Relaxed surfaces of CaLa2S4 (I-42d)

Miller indices refer to the conventional cell with roughly a = 8.7 Å, c = 8.7 Å. A slab's termination, or an adsorbate's site, needn't be the most stable one. Unless it was free, the lattice is the bulk crystal's, which may come from another functional.

A (100) slab (6 Ca, 12 La and 24 S atoms), relaxed in r2SCAN+rVV10 with the first 16 atoms held:
42
Lattice="8.6457 0 0 0 8.7061 0 0 0 28.6085" pbc="T T F"
S 7.089 3.893 12.143
S 5.88 6.989 12.143
La 6.484 1.088 12.64
S 0.629 0.46 13.071
S 3.694 1.717 13.071
La 1.126 3.265 13.675
La 3.196 7.618 13.675
S 3.694 4.813 14.279
S 0.629 6.07 14.279
La 6.484 5.441 14.71
S 7.089 2.636 15.207
S 5.88 8.246 15.207
Ca 0 0 15.837
Ca 4.323 2.177 15.837
S 1.557 2.636 16.466
S 2.766 8.246 16.466
S 3.215 8.27 7.935
La 2.276 5.781 8.512
S 8.128 5.957 8.749
S 4.892 4.888 8.843
La 5.713 7.632 9.286
La 7.317 3.311 9.45
S 8.106 0.553 9.877
S 5.041 1.685 10.097
La 2.283 0.934 10.345
S 1.554 3.686 10.612
S 2.682 6.884 11.028
Ca 4.256 4.267 11.497
Ca 8.598 6.558 11.533
La 2.162 5.443 16.856
S 4.917 4.835 17.273
S 8.052 6.049 17.274
La 7.386 3.331 18.209
La 5.581 7.555 18.2
S 8.085 0.388 18.757
La 2.162 1.085 18.818
S 4.882 1.789 18.754
S 1.372 3.82 19.607
S 2.954 7.063 19.612
Ca 4.062 4.464 19.899
Ca 0.261 6.42 19.899
S 6.488 5.434 20.323

A (100) slab (6 Ca, 12 La and 24 S atoms), relaxed in r2SCAN+rVV10:
42
Lattice="8.6457 0 0 0 8.7061 0 0 0 28.6085" pbc="T T F"
Ca 3.87 2.264 8.149
S 1.339 2.974 8.363
S 3.278 8.307 8.357
La 2.129 5.669 9.109
S 4.86 4.755 9.196
S 8.048 6.089 9.49
La 7.533 3.35 9.975
La 5.582 7.579 9.961
S 7.976 0.543 10.637
S 4.976 1.727 10.589
La 2.096 1.067 10.963
S 1.604 3.896 11.539
S 2.768 7.032 11.531
Ca 4.334 4.308 12.125
Ca 8.643 6.557 12.206
S 5.859 6.997 12.748
S 7.119 3.904 12.751
La 6.505 1.104 13.232
S 0.654 0.46 13.691
S 3.719 1.714 13.691
La 1.167 3.265 14.304
La 3.226 7.618 14.304
S 3.719 4.815 14.917
S 0.654 6.07 14.918
La 6.505 5.425 15.377
S 7.119 2.626 15.857
S 5.859 8.239 15.86
Ca 8.643 8.678 16.403
Ca 4.334 2.221 16.484
S 1.604 2.633 17.069
S 2.768 8.204 17.078
La 2.096 5.462 17.646
S 4.976 4.803 18.019
S 7.976 5.987 17.972
La 7.533 3.179 18.633
La 5.582 7.657 18.648
S 8.048 0.441 19.119
S 4.86 1.774 19.413
La 2.129 0.861 19.5
S 1.339 3.555 20.245
S 3.278 6.929 20.251
Ca 3.87 4.266 20.46

A (100) slab (6 Ca, 12 La and 24 S atoms), relaxed in r2SCAN+rVV10 with the first 17 atoms held:
42
Lattice="8.6457 0 0 0 8.7061 0 0 0 28.1778" pbc="T T F"
La 6.484 1.088 11.712
S 0.629 0.46 12.143
S 3.694 1.717 12.143
La 1.126 3.265 12.747
La 3.196 7.618 12.747
S 3.694 4.813 13.351
S 0.629 6.07 13.351
La 6.484 5.441 13.782
S 7.089 2.636 14.279
S 5.88 8.246 14.279
Ca 0 0 14.909
Ca 4.323 2.177 14.909
S 1.557 2.636 15.538
S 2.766 8.246 15.538
La 2.161 5.441 16.035
S 4.952 4.813 16.466
S 8.017 6.07 16.466
S 4.876 4.878 7.938
S 8.092 6.004 7.938
La 7.206 3.455 8.465
La 5.763 7.428 8.465
S 8.062 0.648 9.046
S 4.906 1.529 9.046
La 2.161 1.088 9.633
S 1.476 3.775 10.035
S 2.847 7.107 10.035
Ca 4.146 4.426 10.446
Ca 0.176 6.457 10.446
S 7.009 3.894 11.308
S 5.96 6.988 11.308
La 7.528 3.295 16.992
La 5.44 7.587 16.992
S 8.061 0.496 17.822
S 4.907 1.681 17.822
La 2.161 1.088 17.881
S 1.647 3.795 18.727
S 2.676 7.088 18.727
Ca 4.313 4.82 19.186
Ca 0.01 6.062 19.186
S 6.89 3.778 19.875
S 6.079 7.104 19.875
La 6.484 1.088 19.989

A (112) slab (6 Ca, 12 La and 24 S atoms), relaxed in r2SCAN+rVV10 with the first 18 atoms held:
42
Lattice="7.5048 0 0 0 12.2268 0 0 0 26.0446" pbc="T T F"
S 5.905 1.546 11.133
S 2.152 7.624 11.133
S 0.894 3.713 11.366
S 4.647 5.457 11.366
S 3.221 10.716 11.894
S 6.974 10.681 11.894
La 1.193 0.732 12.35
La 4.945 8.438 12.35
S 3.413 2.401 13.159
La 6.138 3.789 13.199
La 2.385 5.382 13.199
S 7.165 6.77 13.159
Ca 4.91 0 13.661
Ca 1.158 9.17 13.661
S 7.132 1.511 14.679
S 3.38 7.659 14.679
S 5.874 9.826 14.912
S 2.122 11.571 14.912
S 3.156 9.422 7.979
S 6.909 11.975 7.979
S 5.643 4.463 8.4
S 1.89 4.707 8.4
La 0.016 2.426 8.789
La 3.768 6.744 8.789
La 1.024 10.119 9.499
La 4.776 11.278 9.499
S 2.318 0.764 9.63
S 6.071 8.406 9.63
Ca 3.683 3.178 10.019
Ca 7.436 5.992 10.019
La 2.547 2.154 15.932
S 4.55 4.486 15.869
S 0.797 4.684 15.869
La 6.299 7.016 15.932
La 3.628 9.945 16.701
La 7.38 11.452 16.701
S 4.754 0.462 16.988
Ca 6.441 2.789 17.016
Ca 2.689 6.381 17.016
S 1.001 8.708 16.988
S 0.976 1.347 18.091
S 4.728 7.823 18.091

A (211) slab (6 Ca, 12 La and 24 S atoms), relaxed in r2SCAN+rVV10 with the first 16 atoms held:
42
Lattice="7.5048 0 0 0.0698 12.2694 0 0 0 26.2266" pbc="T T F"
S 1.497 4.461 11.339
S 5.283 6.222 11.354
S 6.738 11.462 11.827
S 2.986 11.479 11.858
Ca 1.228 1.495 12.287
La 5.05 9.131 12.269
S 6.51 3.13 13.09
S 2.789 7.504 13.116
La 3.717 4.591 13.189
Ca 7.505 6.092 13.171
La 4.945 0.723 13.575
La 1.297 9.924 13.65
S 2.725 2.256 14.618
S 6.541 8.373 14.629
S 0.233 0.073 14.887
S 4.022 10.582 14.873
S 3.076 0.382 7.954
S 0.534 5.37 8.312
S 4.281 5.053 8.358
La 2.383 3.007 8.729
Ca 6.064 7.216 8.844
S 4.051 9.195 9.423
S 0.065 1.359 9.478
La 1.536 11.02 9.56
Ca 5.05 12.253 9.779
La 2.498 6.758 9.976
La 6.308 3.839 10.153
S 0.317 8.548 10.58
S 3.98 2.291 11.028
S 5.33 5.414 15.304
S 1.718 5.383 15.687
Ca 3.579 7.783 15.857
La 7.52 2.89 16.084
Ca 2.573 12.206 16.597
S 5.169 1.112 16.666
S 1.375 9.411 16.736
La 6.303 10.62 16.688
La 7.081 6.754 17.143
La 3.827 3.586 17.161
S 5.125 8.511 17.996
S 1.726 2.03 18.077
S 6.297 4.345 18.283

A (213) slab (10 Ca, 20 La and 40 S atoms), relaxed in r2SCAN+rVV10 with the first 29 atoms held:
70
Lattice="7.5048 0 0 -2.5249 18.6799 0 0 0 28.5944" pbc="T T F"
La 6.138 6.324 11.926
S 2.122 14.29 12.131
S 3.413 4.954 12.151
S -1.631 12.578 12.462
La 2.42 17.404 12.531
S 3.38 10.406 12.644
Ca 4.91 2.692 13.099
S 4.64 15.919 13.642
Ca -1.367 18.371 13.679
S -0.372 4.369 13.811
La -0.14 14.564 13.945
S 0.697 7.549 13.972
S 4.449 7.515 13.979
La 6.173 9.838 13.994
La 3.613 13 14.247
S 2.122 2.286 14.452
S 0.888 11.63 14.472
S 5.874 0.573 14.783
La 2.42 5.399 14.852
S 0.855 17.081 14.965
Ca 2.385 9.368 15.42
S 4.64 3.915 15.963
Ca 6.138 6.367 16
S 4.608 11.044 16.132
La -0.14 2.559 16.266
S -1.828 14.224 16.293
S 1.924 14.19 16.3
La 3.648 16.513 16.315
La 3.613 0.995 16.568
S 0.721 17.556 8.128
S 2.294 2.456 8.944
S -0.625 12.96 9.335
La 4.749 1.116 9.419
Ca 3.475 5.063 9.38
S 3.138 12.683 9.401
La 1.31 14.994 9.353
S 3.639 16.872 9.798
La -1.301 18.305 9.751
S 4.446 7.74 9.85
S 0.894 5.886 10.226
La 5.053 10.802 10.179
S 5.766 3.65 10.251
Ca 4.897 14.521 10.739
S -0.216 9.369 11.318
Ca 1.136 11.806 11.31
La 1.066 3.242 11.469
S -0.342 16.28 11.452
S 3.181 0.827 11.73
S 6.91 0.852 11.683
La 2.347 7.847 11.671
S -0.406 8.993 16.74
S -1.641 18.399 16.733
S 3.326 7.243 17.097
S 0.838 5.132 17.213
La 0.011 11.894 17.19
Ca -0.138 16.118 17.535
Ca 4.021 13.098 18.244
S 2.068 17.712 18.37
La 4.809 9.277 18.51
La 3.681 4.628 18.635
S 2.212 10.504 18.554
S 1.81 2.219 18.762
S 5.696 2.403 18.836
La 1.073 7.726 18.823
S 4.996 15.946 19.08
S 5.939 6.568 19.267
La 4.705 18.678 19.258
S -1.555 11.61 19.464
Ca 0.078 4.267 19.703
S 2.117 5.859 20.574
